Relaxed structures: Zn0.3125Cd0.6875Se/Hg0.5Cd0.5Se on Zn0.25Cd0.75Se(001)

Each layer is strained to the substrate's lattice, and an alloy is one quasirandom cell.

Bulk Hg0.5Cd0.5Se, strained in its (001) plane (Hg0.5Cd0.5Se), relaxed in r2SCAN+rVV10:
{"group": "C2", "cell": {"a": 11.996, "b": 11.996, "c": 12.7, "beta": 90.0}, "sites": [["Cd", "4c", 0.1243, 0.625, 0.3755], ["Cd", "4c", 0.1247, 0.625, 0.8746], ["Cd", "4c", 0.1249, 0.3755, 0.6248], ["Cd", "4c", 0.125, 0.8746, 0.6241], ["Hg", "4c", 0.1249, 0.8744, 0.1255], ["Hg", "4c", 0.125, 0.3756, 0.1257], ["Hg", "4c", 0.1254, 0.125, 0.8744], ["Hg", "4c", 0.1257, 0.125, 0.3757], ["Se", "2a", 0, 0.25, 0], ["Se", "2a", 0, 0.7483, 0], ["Se", "2b", 0, 0.2517, 0.5], ["Se", "2b", 0, 0.75, 0.5], ["Se", "4c", 0.0006, 0.9993, 0.7486], ["Se", "4c", 0.001, 0.501, 0.7488], ["Se", "4c", 0.2483, 0.7501, 0.7499], ["Se", "4c", 0.2488, 0.499, 0.4988], ["Se", "4c", 0.2495, 0.5006, 0.9989], ["Se", "4c", 0.25, 0.7499, 0.2525]]}

A superlattice of the two layers (27 Cd, 12 Hg, 48 Se and 9 Zn atoms), relaxed in r2SCAN:
96
Lattice="8.4825 0 0 0 8.4825 0 0 0 36.8242" pbc="T T T"
Cd 4.273 4.231 0.642
Zn 4.268 0.029 0.658
Zn 8.452 0.025 0.658
Zn 8.448 4.218 0.67
Se 2.12 0.002 1.908
Se 6.36 0.099 2.037
Se 2.011 4.247 2.005
Se 6.466 4.143 2.133
Cd 2.108 2.096 3.524
Zn 6.383 2.098 3.52
Cd 2.101 6.395 3.527
Cd 6.376 6.389 3.563
Se 4.351 2.12 4.945
Se 8.377 2.105 4.977
Se 0.019 6.36 5.134
Se 4.216 6.359 5.1
Cd 0.012 0.045 6.622
Cd 4.217 0.052 6.608
Cd 0.015 4.179 6.628
Cd 4.22 4.186 6.617
Se 6.359 0.003 8.141
Se 2.109 0.117 8.226
Se 6.356 4.239 8.169
Se 2.12 4.115 8.255
Zn 2.096 2.099 9.696
Cd 6.387 2.106 9.716
Cd 2.092 6.372 9.698
Cd 6.389 6.377 9.71
Se 4.128 2.016 11.095
Se 0.112 2.121 11.187
Se 4.247 6.473 11.235
Se 8.475 6.358 11.328
Zn 0.008 0.045 12.573
Zn 4.238 0.052 12.57
Zn 0.01 4.194 12.58
Cd 4.251 4.197 12.588
Se 2.123 0.017 13.875
Se 6.365 0.136 13.906
Se 6.484 4.113 14.014
Se 2.013 4.232 13.981
Zn 6.39 2.093 15.442
Cd 6.383 6.398 15.389
Cd 2.113 2.089 15.512
Cd 2.108 6.4 15.468
Se 4.381 2.116 16.89
Se 8.358 2.108 16.93
Se 4.267 6.367 16.98
Se 8.463 6.358 17.016
Cd 4.279 0.028 18.526
Cd 4.279 4.214 18.52
Cd 8.454 4.207 18.55
Hg 8.457 0.02 18.583
Se 2.153 0.019 20.108
Se 2.133 4.216 20.074
Se 6.357 4.253 20.152
Se 6.335 8.478 20.184
Hg 2.13 2.127 21.739
Hg 2.134 6.35 21.698
Hg 6.356 2.132 21.763
Cd 6.36 6.356 21.751
Se 0.01 2.123 23.347
Se 4.244 6.344 23.333
Se 0.009 6.362 23.312
Se 4.234 2.131 23.368
Cd 4.239 4.248 24.944
Hg 0 4.253 24.948
Hg 0.005 8.474 24.944
Hg 4.242 8.469 24.944
Se 6.343 4.243 26.542
Se 2.136 4.26 26.537
Se 2.123 8.473 26.558
Se 6.364 8.479 26.562
Hg 2.133 2.133 28.144
Cd 6.356 2.127 28.13
Cd 2.127 6.358 28.145
Cd 6.352 6.353 28.136
Se 8.47 2.15 29.721
Se 8.48 6.326 29.699
Se 4.24 6.355 29.732
Se 4.261 2.131 29.754
Cd 0.002 4.248 31.339
Cd 4.237 4.251 31.344
Hg -0.001 8.473 31.275
Cd 4.234 8.476 31.312
Se 2.114 4.263 32.931
Se 6.365 4.268 32.919
Se 2.109 8.462 32.89
Se 6.364 8.46 32.878
Hg 2.078 2.102 34.494
Hg 6.394 2.104 34.473
Cd 6.393 6.383 34.51
Hg 2.076 6.382 34.574
Se 4.246 2.006 36.042
Se 4.278 6.487 36.086
Se 8.468 2.125 36.151
Se 8.432 6.362 36.197
